Relaxed structures from a DFT study of C on S's site in free-standing monolayer 1T-ZrS2

They can include metastable forms and reference structures, such as a clean host or a free molecule. Learned potentials proposed many of the starting structures, and made any amorphous part.

A slab (CS71Zr36, charge +2), relaxed in r2SCAN+rVV10:
108
Lattice="22.0701 0 0 -11.035 19.1132 0 0 0 19" pbc="T T F"
S 2.059 0.937 7.723
S 3.709 4.252 7.886
S -7.303 16.904 7.95
S 11.047 16.964 7.883
S 5.62 1.061 7.952
S 7.382 4.254 8.047
S 3.676 10.593 8.045
S -1.834 13.772 8.044
S 1.854 13.796 8.037
S 5.538 13.819 8.043
S 12.881 13.78 8.043
S -3.635 16.966 8.007
S 0.03 17.003 8.044
S 9.249 1.08 8.058
S 12.909 1.115 8.136
S 20.342 1.391 8.145
S -0.226 3.986 8.146
S 1.732 7.346 8.125
S 5.488 7.4 8.07
S 9.209 7.429 8.124
S -3.706 10.562 8.134
S -0.029 10.569 8.07
S 7.364 10.614 8.075
S 11.045 10.61 8.122
S -5.506 13.75 8.056
S 9.21 13.847 8.067
S 3.706 17.041 8.069
S 7.377 17.128 8.122
S 11.061 4.268 8.158
S 12.888 7.425 8.221
S 14.709 10.586 8.155
S 16.63 1.144 8.257
S 14.729 4.274 8.282
S -1.872 7.325 8.258
S 16.538 7.405 8.282
S 18.336 4.28 8.371
C -0.427 2.371 9.089
Zr 1.956 3.075 9.122
Zr -10.879 19.074 9.12
Zr -7.257 19.056 9.306
Zr 5.567 3.153 9.425
Zr -9.145 15.901 9.42
Zr -5.472 15.902 9.439
Zr -3.633 19.086 9.44
Zr 14.688 0.009 9.546
Zr 9.202 3.184 9.533
Zr 3.656 6.341 9.512
Zr 7.339 6.366 9.517
Zr 5.524 9.543 9.498
Zr -1.859 9.574 9.545
Zr 1.854 9.557 9.465
Zr 9.187 9.563 9.546
Zr -7.351 12.738 9.529
Zr -3.666 12.743 9.515
Zr 0.013 12.735 9.474
Zr 3.688 12.738 9.479
Zr 7.373 12.747 9.496
Zr 11.03 12.762 9.514
Zr -1.808 15.91 9.461
Zr 1.852 15.921 9.472
Zr 5.526 15.916 9.463
Zr 9.211 15.968 9.505
Zr 0.007 19.103 9.516
Zr 11.003 6.385 9.623
Zr 12.846 9.579 9.62
Zr 12.832 3.201 9.653
Zr -0.009 6.427 9.727
Zr 14.658 6.405 9.738
Zr 16.519 9.585 9.651
Zr 7.303 19.096 9.728
Zr 16.437 3.217 9.793
Zr 18.31 6.454 9.797
Zr 19.936 3.353 9.988
S 3.586 2.083 10.746
S -9.207 18.154 10.743
S 1.834 5.043 10.821
S -5.507 18.045 10.848
S 9.424 18.189 10.818
S 7.312 2.092 10.908
S 5.479 5.24 10.905
S 3.659 8.446 10.919
S 1.853 11.658 10.912
S 5.519 11.681 10.919
S -7.353 14.921 10.905
S -3.655 14.873 10.917
S 0.023 14.853 10.91
S 3.705 14.866 10.911
S 7.391 14.908 10.916
S 11.076 14.936 10.901
S -1.833 18.027 10.918
S 10.983 2.089 11.008
S 9.138 5.29 10.994
S 0.031 8.511 11.027
S 7.324 8.485 10.958
S 10.99 8.522 11.035
S -5.514 11.744 11.005
S -1.809 11.689 10.955
S 9.189 11.716 10.956
S 12.863 11.742 10.99
S 1.847 18.02 10.956
S 5.518 18.017 11.026
S 14.633 2.066 11.111
S 12.806 5.308 11.11
S -3.669 8.595 11.111
S 14.681 8.557 11.109
S 16.495 5.342 11.215
S 18.289 2.062 11.277
S -1.837 5.427 11.276

A slab (CS71Zr36, charge +2), relaxed in r2SCAN+rVV10:
108
Lattice="22.0701 0 0 -11.035 19.1132 0 0 0 19" pbc="T T F"
S 20.239 1.077 7.859
S 1.829 1.058 8.022
S -0.007 4.239 8.02
S 3.836 4.337 7.989
S 18.178 4.354 7.954
S 11.023 16.752 7.956
S 16.585 1.04 8.139
S 5.559 1.097 8.1
S 12.859 1.098 8.149
S -1.87 7.454 8.058
S 1.891 7.45 8.095
S 16.467 7.463 8.133
S -3.714 10.619 8.106
S 0.009 10.63 8.085
S 12.858 13.716 8.137
S -5.536 13.775 8.109
S -1.837 13.807 8.098
S 1.855 13.802 8.116
S 5.542 13.775 8.146
S -7.354 16.952 8.063
S -3.665 16.993 8.09
S 0.005 17.005 8.119
S 3.681 16.993 8.107
S 7.354 17.031 8.139
S 9.211 1.095 8.157
S 7.376 4.272 8.207
S 11.022 4.271 8.224
S 14.641 4.278 8.17
S 5.549 7.437 8.204
S 12.835 7.433 8.236
S 3.715 10.616 8.152
S 7.372 10.597 8.221
S 11.016 10.586 8.236
S 14.669 10.594 8.174
S 9.188 13.728 8.169
S 9.193 7.431 8.256
Zr 2.066 3.316 9.19
C 21.01 1.507 9.309
Zr 20.022 3.463 9.299
Zr 11.178 18.789 9.303
Zr 14.666 0.007 9.521
Zr 16.484 3.203 9.533
Zr 0.006 6.425 9.451
Zr 18.312 6.478 9.518
Zr -1.845 9.584 9.5
Zr 1.829 9.583 9.529
Zr -3.671 12.746 9.537
Zr -0.003 12.754 9.54
Zr 12.929 15.802 9.525
Zr -5.495 15.909 9.505
Zr -1.83 15.919 9.543
Zr 1.836 15.926 9.548
Zr 5.5 15.885 9.519
Zr 9.176 15.861 9.532
Zr -7.305 19.091 9.456
Zr -3.659 19.091 9.536
Zr 5.603 3.172 9.633
Zr 9.22 3.189 9.649
Zr 3.71 6.452 9.629
Zr 5.532 9.577 9.644
Zr 16.529 9.584 9.591
Zr 3.664 12.738 9.58
Zr 14.726 12.706 9.595
Zr -0.011 19.103 9.584
Zr 12.855 3.195 9.658
Zr 7.365 6.376 9.695
Zr 11.023 6.377 9.703
Zr 14.679 6.385 9.66
Zr 9.194 9.544 9.703
Zr 12.859 9.548 9.681
Zr 7.355 12.722 9.655
Zr 11.029 12.706 9.662
Zr 7.254 19.057 9.686
S 3.558 2.156 10.856
S 18.481 2.195 10.886
S 1.806 5.19 10.853
S -1.848 5.332 10.894
S -0.013 8.472 10.941
S -9.18 18.034 10.9
S -5.544 18.051 10.947
S 9.302 18.097 10.884
S 14.739 2.105 11.015
S 16.58 5.306 11.002
S -3.664 8.512 10.987
S 3.631 8.501 11.046
S -5.494 11.693 11.023
S -1.836 11.673 10.969
S 1.82 11.678 10.996
S -7.334 14.869 10.992
S -3.683 14.871 10.973
S 0 14.865 10.987
S 3.684 14.884 10.996
S 7.352 14.898 11.014
S 11.044 14.892 11.004
S -1.85 18.036 11.001
S 1.858 18.046 10.999
S 5.5 18.042 11.029
S 7.338 2.081 11.051
S 11.03 2.092 11.071
S 5.476 5.287 11.063
S 9.183 5.285 11.124
S 12.881 5.296 11.113
S 7.328 8.498 11.122
S 11.033 8.494 11.141
S 14.735 8.505 11.082
S 5.487 11.692 11.067
S 9.186 11.694 11.113
S 12.893 11.694 11.084

A slab (CS71Zr36), relaxed in r2SCAN+rVV10:
108
Lattice="22.0701 0 0 -11.035 19.1132 0 0 0 19" pbc="T T F"
S 20.148 1.011 7.867
S 3.8 4.318 7.954
S 18.236 4.314 8.019
S 11.015 16.819 8.018
S 1.804 1.023 8.061
S 5.542 1.061 8.113
S -0.052 4.236 8.061
S 7.352 4.245 8.139
S 11.006 4.244 8.142
S 14.636 4.275 8.127
S 5.513 7.43 8.138
S 9.175 7.421 8.148
S 12.839 7.435 8.14
S -1.872 7.452 8.102
S 1.85 7.455 8.112
S 16.509 7.456 8.118
S -3.689 10.629 8.138
S -0.007 10.646 8.144
S 7.339 10.595 8.142
S 11.019 10.587 8.14
S 14.698 10.61 8.131
S 9.18 13.722 8.127
S -5.514 13.79 8.139
S 12.872 13.755 8.118
S -7.357 16.952 8.103
S -3.659 16.97 8.144
S 9.213 1.048 8.16
S 12.903 1.032 8.201
S 16.599 1.035 8.243
S 3.675 10.64 8.159
S -1.825 13.813 8.174
S 1.842 13.835 8.206
S 5.506 13.843 8.2
S 0.028 16.976 8.207
S 7.356 17.042 8.242
S 3.703 17.004 8.254
Zr 2.029 3.297 9.166
Zr 20.034 3.31 9.427
Zr 11.043 18.881 9.425
Zr 16.498 3.181 9.543
Zr -0.028 6.369 9.49
Zr 9.164 15.883 9.542
Zr -7.375 19.091 9.491
C 20.667 1.314 9.588
Zr 5.587 3.156 9.585
Zr 9.221 3.175 9.581
Zr 12.869 3.168 9.583
Zr 3.689 6.447 9.585
Zr 7.354 6.369 9.599
Zr 11.021 6.368 9.591
Zr 14.677 6.37 9.592
Zr 18.321 6.423 9.557
Zr 9.186 9.546 9.591
Zr 12.855 9.546 9.586
Zr -1.845 9.565 9.565
Zr 1.818 9.579 9.561
Zr 5.521 9.585 9.58
Zr 16.53 9.569 9.577
Zr -3.672 12.746 9.588
Zr 7.339 12.747 9.583
Zr 11.015 12.711 9.592
Zr 14.713 12.717 9.577
Zr 0.011 12.759 9.629
Zr 3.689 12.774 9.62
Zr 12.882 15.841 9.557
Zr -5.514 15.918 9.566
Zr -1.819 15.929 9.63
Zr -3.67 19.084 9.563
Zr 0.033 19.106 9.62
Zr 14.805 0.007 9.704
Zr 18.671 0.161 9.745
Zr 1.877 15.95 9.69
Zr 5.569 16.003 9.704
S 3.553 2.18 10.856
S 1.825 5.174 10.856
S 7.332 2.109 11.027
S 11.012 2.132 11.047
S -1.846 5.308 10.962
S 5.485 5.291 11.001
S 9.177 5.297 11.031
S 12.849 5.314 11.031
S 16.526 5.361 11.003
S -3.689 8.504 11.009
S -0.01 8.457 10.981
S 3.652 8.482 11.026
S 7.337 8.485 11.031
S 11.019 8.486 11.034
S 14.701 8.506 11.022
S -5.522 11.678 11.025
S -1.85 11.664 11.032
S 1.834 11.658 11.045
S 5.513 11.656 11.047
S 9.187 11.655 11.031
S 12.878 11.663 11.022
S 11.067 14.816 11.003
S -7.355 14.852 11.009
S -3.698 14.865 11.033
S -9.201 18.046 10.961
S -5.556 18.062 10.982
S -1.861 18.059 11.045
S 14.676 2.174 11.061
S 18.258 2.327 11.075
S 7.381 14.809 11.061
S -0.012 14.859 11.086
S 3.692 14.852 11.105
S 9.305 17.834 11.075
S 1.835 18.07 11.105
S 5.588 18.092 11.133

A slab (CS71Zr36), relaxed in r2SCAN+rVV10:
108
Lattice="22.0701 0 0 -11.035 19.1132 0 0 0 19" pbc="T T F"
S 1.977 0.84 7.931
S -0.124 4.478 7.93
S 3.584 4.193 7.961
S 5.568 1.013 8.063
S 9.218 1.049 8.13
S 12.91 1.075 8.15
S 7.335 4.223 8.069
S 11.03 4.241 8.139
S 18.301 4.321 8.099
S 5.485 7.427 8.068
S 9.185 7.427 8.115
S -1.91 7.513 8.117
S 1.822 7.501 8.061
S 3.679 10.645 8.129
S 7.349 10.618 8.139
S 0.001 10.654 8.14
S 5.547 13.829 8.15
S -7.323 16.889 8.119
S 11.053 16.874 8.1
S -3.647 16.973 8.142
S 16.668 1.069 8.211
S 14.707 4.266 8.175
S 12.861 7.435 8.166
S 16.504 7.468 8.155
S -3.699 10.641 8.162
S 11.03 10.607 8.167
S 14.698 10.61 8.171
S 12.88 13.745 8.157
S -5.509 13.775 8.163
S -1.823 13.814 8.155
S 1.861 13.826 8.151
S 9.209 13.79 8.176
S 0.03 16.998 8.152
S 3.723 17.016 8.154
S 7.421 17.086 8.212
S 20.511 1.223 8.282
Zr 1.542 3.015 9.247
Zr 5.408 3.164 9.437
Zr 3.606 6.288 9.436
Zr 7.3 6.338 9.497
Zr 0.006 6.421 9.484
Zr -7.311 19.094 9.485
Zr 7.368 0.003 9.581
Zr 11.048 0.011 9.587
Zr 14.744 0.033 9.579
C -0.39 1.898 9.575
Zr 9.157 3.178 9.555
Zr 12.867 3.196 9.599
Zr 16.562 3.22 9.619
Zr -1.902 3.45 9.553
Zr 10.998 6.358 9.574
Zr 14.682 6.377 9.627
Zr -3.731 6.476 9.57
Zr 5.492 9.528 9.554
Zr 9.166 9.531 9.574
Zr 12.849 9.543 9.621
Zr -5.533 9.586 9.617
Zr -1.828 9.596 9.577
Zr 1.847 9.566 9.579
Zr -7.339 12.715 9.619
Zr 3.694 12.749 9.586
Zr 7.362 12.732 9.599
Zr 11.024 12.713 9.628
Zr -3.657 12.755 9.6
Zr 0.022 12.763 9.592
Zr -9.133 15.831 9.573
Zr -5.478 15.918 9.579
Zr -1.811 15.937 9.593
Zr 1.874 15.948 9.594
Zr 5.561 15.938 9.579
Zr 9.231 15.921 9.619
Zr -10.838 18.929 9.554
Zr 18.438 0.028 9.768
S 3.494 2.137 10.815
S 1.758 5.144 10.814
S 5.436 5.263 10.9
S 7.277 2.148 10.953
S 11.008 2.135 11.015
S 14.714 2.138 11.037
S 9.135 5.302 10.982
S 12.839 5.313 11.042
S -1.824 5.428 11.033
S 16.551 5.352 11.047
S 3.659 8.414 10.952
S 7.319 8.446 10.982
S -3.679 8.532 11.045
S 0.006 8.519 10.994
S 10.998 8.474 11.031
S 9.181 11.648 11.043
S -1.819 11.704 11.038
S 1.862 11.693 11.025
S 5.514 11.652 11.014
S -7.325 14.847 11.047
S 11.071 14.844 11.048
S -3.648 14.871 11.039
S 0.034 14.885 11.033
S 3.719 14.888 11.023
S 7.369 14.86 11.037
S -9.086 18.007 11.035
S -5.494 18.045 10.996
S -1.816 18.065 11.026
S 1.879 18.076 11.023
S 18.446 2.225 11.054
S 14.701 8.504 11.059
S -5.502 11.689 11.063
S 12.876 11.664 11.059
S 9.31 18.048 11.055
S 5.553 18.073 11.07

A slab (CS71Zr36, net moment 2 μB), relaxed in r2SCAN+rVV10:
108
Lattice="22.0701 0 0 -11.035 19.1132 0 0 0 19" pbc="T T F"
S 1.9 1.03 7.965
S 20.176 1.039 7.981
S -0.005 4.28 8.016
S 5.55 1.06 8.092
S 9.205 1.064 8.138
S 12.866 1.065 8.139
S 16.526 1.06 8.096
S 3.723 4.254 8.054
S 7.376 4.255 8.128
S 11.035 4.252 8.149
S 14.69 4.257 8.13
S 18.34 4.263 8.054
S -1.847 7.433 8.107
S 1.845 7.43 8.106
S 5.525 7.431 8.128
S 16.539 7.437 8.131
S -3.686 10.615 8.138
S -0.001 10.614 8.128
S 3.684 10.614 8.133
S 7.362 10.621 8.147
S -5.52 13.797 8.141
S -1.841 13.798 8.138
S 1.84 13.799 8.135
S 5.522 13.799 8.137
S 9.204 13.816 8.147
S 12.868 13.813 8.149
S -7.352 16.96 8.107
S -3.673 16.982 8.131
S 0 16.988 8.139
S 3.674 16.984 8.13
S 7.357 16.968 8.11
S 11.04 16.991 8.1
S 9.2 7.44 8.151
S 12.868 7.441 8.152
S 11.035 10.628 8.159
S 14.708 10.621 8.152
Zr 0.003 0.117 9.447
Zr 1.815 3.143 9.431
Zr 20.241 3.156 9.446
Zr 3.679 0 9.49
Zr 18.391 0 9.505
Zr 5.506 3.179 9.533
Zr 16.557 3.185 9.529
Zr 0 6.362 9.531
Zr 3.678 6.352 9.543
Zr 18.387 6.355 9.538
Zr 7.358 -0.001 9.567
Zr 11.035 0 9.583
Zr 14.711 0.001 9.567
Zr 9.192 3.184 9.583
Zr 12.873 3.185 9.587
Zr 7.357 6.364 9.578
Zr 11.034 6.371 9.591
Zr 14.711 6.368 9.581
Zr -1.842 9.548 9.564
Zr 1.84 9.549 9.562
Zr 5.519 9.553 9.58
Zr 9.196 9.56 9.595
Zr 12.872 9.561 9.597
Zr 16.55 9.555 9.587
Zr -3.68 12.739 9.58
Zr 0 12.736 9.573
Zr 3.68 12.739 9.574
Zr -7.362 12.753 9.587
Zr 7.362 12.751 9.584
Zr 11.036 12.756 9.595
Zr -5.517 15.93 9.573
Zr -1.839 15.925 9.576
Zr 1.839 15.925 9.574
Zr 5.517 15.93 9.569
Zr -9.201 15.961 9.579
Zr 9.203 15.959 9.578
C -0.004 2.146 10.289
S 3.635 2.121 10.933
S 18.43 2.125 10.941
S -1.822 5.245 10.943
S 1.819 5.234 10.937
S -9.223 18.126 10.942
S 9.231 18.126 10.942
S 7.339 2.123 11.001
S 11.033 2.121 11.025
S 14.731 2.125 11.002
S 5.501 5.292 10.994
S 9.189 5.308 11.026
S 12.877 5.309 11.029
S 16.566 5.295 10.995
S -3.672 8.469 11.002
S 0.001 8.468 10.99
S 3.671 8.468 10.999
S 7.35 8.49 11.023
S 11.033 8.497 11.035
S 14.716 8.491 11.028
S -5.517 11.679 11.023
S -1.837 11.666 11.011
S 1.84 11.666 11.009
S 5.517 11.678 11.017
S 9.193 11.691 11.031
S 12.874 11.691 11.033
S -7.361 14.883 11.016
S -3.679 14.865 11.016
S 0.002 14.858 11.014
S 3.682 14.864 11.012
S 7.362 14.883 11.013
S 11.035 14.897 11.022
S -1.844 18.048 11.015
S 1.845 18.048 11.015
S -5.537 18.066 10.983
S 5.536 18.064 10.986

A slab (CS71Zr36, charge +1, net moment 1 μB), relaxed in r2SCAN+rVV10:
108
Lattice="22.0701 0 0 -11.035 19.1132 0 0 0 19" pbc="T T F"
S 1.95 0.875 7.927
S -0.106 4.437 7.925
S 3.597 4.2 7.984
S 5.552 1.035 8.07
S 9.205 1.055 8.13
S 12.889 1.075 8.146
S 7.31 4.221 8.11
S 18.271 4.319 8.052
S 5.471 7.406 8.109
S 9.162 7.414 8.144
S -1.909 7.496 8.084
S 1.834 7.477 8.068
S 16.479 7.46 8.124
S -3.713 10.631 8.124
S -0.003 10.644 8.113
S 3.678 10.631 8.129
S 14.676 10.597 8.144
S 12.86 13.728 8.127
S -5.525 13.77 8.126
S -1.832 13.809 8.123
S 1.854 13.817 8.136
S 5.537 13.811 8.147
S 11.037 16.849 8.055
S -7.337 16.897 8.088
S -3.659 16.974 8.115
S 0.018 16.997 8.136
S 3.709 17.007 8.144
S 16.646 1.054 8.209
S 11.012 4.238 8.152
S 14.69 4.254 8.167
S 12.835 7.422 8.165
S 7.337 10.604 8.153
S 11.006 10.592 8.167
S 9.19 13.781 8.17
S 7.397 17.074 8.21
S 20.486 1.208 8.254
Zr 1.676 3.092 9.198
C -0.466 1.855 9.494
Zr 5.442 3.148 9.512
Zr -1.958 3.478 9.491
Zr 3.608 6.324 9.51
Zr 7.297 6.337 9.548
Zr -0.011 6.436 9.463
Zr 18.313 6.485 9.533
Zr -1.847 9.596 9.539
Zr 12.933 15.803 9.538
Zr -5.487 15.901 9.543
Zr -10.842 18.864 9.494
Zr -7.306 19.072 9.465
Zr 11.03 -0.001 9.583
Zr 14.706 0.022 9.562
Zr 9.157 3.175 9.571
Zr 12.847 3.193 9.607
Zr 16.524 3.215 9.611
Zr 10.986 6.356 9.596
Zr 14.664 6.376 9.616
Zr 5.489 9.528 9.572
Zr 9.158 9.522 9.596
Zr 12.836 9.535 9.612
Zr 1.829 9.571 9.557
Zr 16.519 9.583 9.584
Zr -3.67 12.747 9.56
Zr 3.674 12.738 9.582
Zr 7.349 12.715 9.609
Zr 11.014 12.698 9.619
Zr 14.72 12.7 9.585
Zr 0.005 12.758 9.566
Zr -1.823 15.925 9.566
Zr 1.854 15.937 9.577
Zr 5.533 15.91 9.563
Zr 9.207 15.888 9.613
Zr -3.671 19.097 9.559
Zr 7.332 19.099 9.769
S 3.47 2.124 10.823
S 1.734 5.13 10.822
S 7.276 2.119 10.978
S 11 2.121 11.022
S 14.709 2.128 11.032
S 18.466 2.227 11.009
S 5.425 5.257 10.953
S 9.133 5.288 11.012
S 12.838 5.305 11.046
S 16.547 5.348 11.023
S -1.85 5.42 10.989
S 3.632 8.427 10.976
S -3.69 8.528 11.008
S -0.015 8.506 10.969
S 7.307 8.451 11.012
S 10.996 8.472 11.044
S 14.697 8.501 11.04
S -5.512 11.683 11.027
S -1.837 11.692 11.003
S 1.838 11.684 11.01
S 5.496 11.652 11.022
S 9.174 11.65 11.048
S 12.872 11.662 11.042
S -7.334 14.838 11.012
S 11.065 14.842 11.026
S -3.665 14.861 11.005
S 0.014 14.874 11.012
S 3.7 14.881 11.014
S 7.357 14.86 11.033
S -9.105 17.987 10.993
S -5.515 18.034 10.972
S -1.836 18.049 11.011
S 1.864 18.063 11.014
S 9.321 18.065 11.011
S 5.528 18.058 11.075

A slab (CS71Zr36, charge +2), relaxed in HSE06:
108
Lattice="22.0655 0 0 -11.0328 19.1093 0 0 0 19" pbc="T T F"
S 2.066 0.93 7.734
S 3.71 4.249 7.891
S 11.046 16.958 7.894
S 5.618 1.056 7.974
S -7.3 16.9 7.975
S -3.637 16.962 8.036
S 9.244 1.077 8.081
S 20.352 1.393 8.138
S -0.225 3.967 8.138
S 7.38 4.25 8.06
S 1.725 7.349 8.133
S 5.487 7.398 8.075
S 9.206 7.427 8.132
S -0.033 10.571 8.087
S 3.673 10.594 8.054
S 7.362 10.613 8.083
S 11.043 10.609 8.133
S -5.505 13.75 8.083
S -1.837 13.772 8.069
S 1.849 13.796 8.057
S 5.533 13.817 8.055
S 9.208 13.844 8.076
S 12.881 13.779 8.062
S 0.026 16.999 8.069
S 3.701 17.037 8.087
S 7.371 17.126 8.135
S 12.902 1.113 8.153
S 11.056 4.265 8.172
S 12.886 7.424 8.233
S -3.707 10.564 8.153
S 14.706 10.588 8.174
S 16.625 1.138 8.271
S 14.723 4.275 8.292
S -1.868 7.328 8.27
S 16.531 7.407 8.293
S 18.331 4.279 8.375
C -0.428 2.367 9.076
Zr 1.953 3.07 9.114
Zr -10.877 19.071 9.117
Zr -7.255 19.051 9.325
Zr 5.565 3.152 9.431
Zr -9.143 15.9 9.432
Zr 9.199 3.184 9.545
Zr 3.652 6.337 9.504
Zr 7.333 6.364 9.517
Zr 5.52 9.541 9.498
Zr 1.854 9.556 9.466
Zr 9.182 9.562 9.547
Zr -7.352 12.736 9.547
Zr -3.665 12.741 9.534
Zr 0.012 12.732 9.489
Zr 3.684 12.736 9.487
Zr 7.37 12.744 9.499
Zr 11.027 12.762 9.518
Zr -5.471 15.898 9.461
Zr -1.808 15.907 9.482
Zr 1.852 15.918 9.489
Zr 5.524 15.911 9.468
Zr 9.21 15.965 9.505
Zr -3.632 19.083 9.46
Zr 0.005 19.098 9.533
Zr 14.683 0.011 9.554
Zr 10.998 6.386 9.623
Zr -1.862 9.574 9.553
Zr 12.84 9.578 9.624
Zr 12.829 3.2 9.659
Zr -0.011 6.434 9.738
Zr 14.65 6.405 9.749
Zr 16.515 9.584 9.66
Zr 7.295 19.087 9.74
Zr 16.433 3.218 9.79
Zr 18.302 6.453 9.79
Zr 19.942 3.349 9.973
S 3.576 2.089 10.743
S -9.215 18.154 10.744
S 1.833 5.042 10.807
S 9.421 18.186 10.809
S 7.306 2.098 10.914
S 5.473 5.243 10.899
S 3.658 8.443 10.909
S 1.853 11.653 10.913
S 5.518 11.677 10.914
S 0.023 14.85 10.921
S -7.358 14.918 10.915
S -3.655 14.869 10.931
S 3.706 14.862 10.913
S 7.389 14.905 10.911
S 11.068 14.934 10.901
S -5.509 18.044 10.862
S -1.833 18.026 10.931
S 10.981 2.092 11.012
S 9.133 5.293 10.991
S 0.032 8.511 11.028
S 7.32 8.484 10.951
S 10.984 8.521 11.031
S -5.515 11.738 11.013
S -1.809 11.683 10.962
S 9.184 11.713 10.951
S 12.854 11.738 10.992
S 1.849 18.019 10.962
S 5.517 18.012 11.029
S 14.632 2.069 11.109
S 12.801 5.308 11.107
S -3.669 8.588 11.109
S 14.675 8.554 11.108
S 16.494 5.34 11.208
S 18.293 2.066 11.266
S -1.835 5.418 11.265

A slab (CS71Zr36), relaxed in HSE06:
108
Lattice="22.0655 0 0 -11.0328 19.1093 0 0 0 19" pbc="T T F"
S 20.133 1.011 7.873
S 3.821 4.329 7.964
S 18.237 4.311 8.019
S 11.012 16.823 8.018
S 1.804 1.038 8.081
S 5.546 1.066 8.126
S -0.038 4.228 8.081
S 11.005 4.245 8.147
S 14.632 4.275 8.125
S 12.839 7.435 8.137
S -1.86 7.45 8.106
S 1.858 7.455 8.126
S 16.513 7.455 8.112
S -3.679 10.629 8.138
S 7.34 10.593 8.146
S 11.02 10.587 8.136
S 14.7 10.61 8.122
S 9.179 13.72 8.125
S -5.506 13.794 8.138
S 12.874 13.758 8.111
S -7.349 16.959 8.106
S 12.9 1.031 8.207
S 16.592 1.033 8.246
S 9.213 1.051 8.171
S 7.359 4.249 8.152
S 5.521 7.433 8.152
S 9.176 7.421 8.155
S 0 10.646 8.153
S 3.678 10.639 8.17
S -1.818 13.813 8.182
S 1.844 13.834 8.218
S 5.504 13.841 8.207
S -3.652 16.972 8.153
S 0.031 16.974 8.218
S 7.352 17.038 8.246
S 3.702 17 8.264
Zr 2.057 3.311 9.171
Zr 20.032 3.293 9.42
Zr 11.03 18.885 9.419
Zr 16.498 3.178 9.534
Zr -0.024 6.365 9.496
Zr 18.32 6.419 9.546
Zr 12.88 15.84 9.546
Zr 9.162 15.884 9.535
Zr -7.371 19.091 9.497
C 20.637 1.297 9.597
Zr 5.601 3.16 9.592
Zr 9.228 3.177 9.585
Zr 12.871 3.17 9.578
Zr 7.361 6.373 9.608
Zr 11.025 6.37 9.587
Zr 14.679 6.37 9.579
Zr 3.699 6.456 9.592
Zr 9.19 9.548 9.587
Zr 12.858 9.547 9.572
Zr -1.842 9.562 9.561
Zr 1.821 9.579 9.567
Zr 5.526 9.588 9.585
Zr 16.531 9.569 9.562
Zr -3.668 12.745 9.583
Zr 7.342 12.747 9.577
Zr 11.017 12.712 9.578
Zr 14.714 12.717 9.562
Zr 0.013 12.757 9.634
Zr 3.691 12.774 9.622
Zr -5.511 15.918 9.561
Zr -1.817 15.927 9.634
Zr -3.665 19.082 9.567
Zr 0.036 19.104 9.623
Zr 14.803 0.007 9.705
Zr 18.665 0.161 9.741
Zr 1.877 15.947 9.695
Zr 5.569 16.001 9.705
S 3.564 2.187 10.854
S 1.838 5.179 10.854
S -1.847 5.302 10.944
S -9.203 18.043 10.945
S 7.34 2.11 11.026
S 11.016 2.135 11.041
S 14.676 2.177 11.049
S 5.494 5.295 11.002
S 9.187 5.301 11.028
S 12.854 5.317 11.017
S 16.525 5.364 10.984
S -3.687 8.502 10.992
S -0.008 8.455 10.976
S 3.659 8.487 11.026
S 7.345 8.49 11.028
S 11.026 8.489 11.019
S 14.702 8.508 11.001
S -5.52 11.676 11.006
S -1.85 11.662 11.023
S 1.837 11.658 11.042
S 5.519 11.658 11.041
S 9.193 11.658 11.016
S 12.88 11.664 11.001
S -7.353 14.85 10.992
S 7.385 14.806 11.049
S 11.069 14.814 10.984
S -3.697 14.861 11.023
S -5.553 18.059 10.976
S -1.857 18.057 11.042
S 18.251 2.334 11.062
S 3.694 14.85 11.101
S -0.01 14.857 11.084
S 9.308 17.824 11.063
S 1.835 18.068 11.101
S 5.585 18.087 11.127
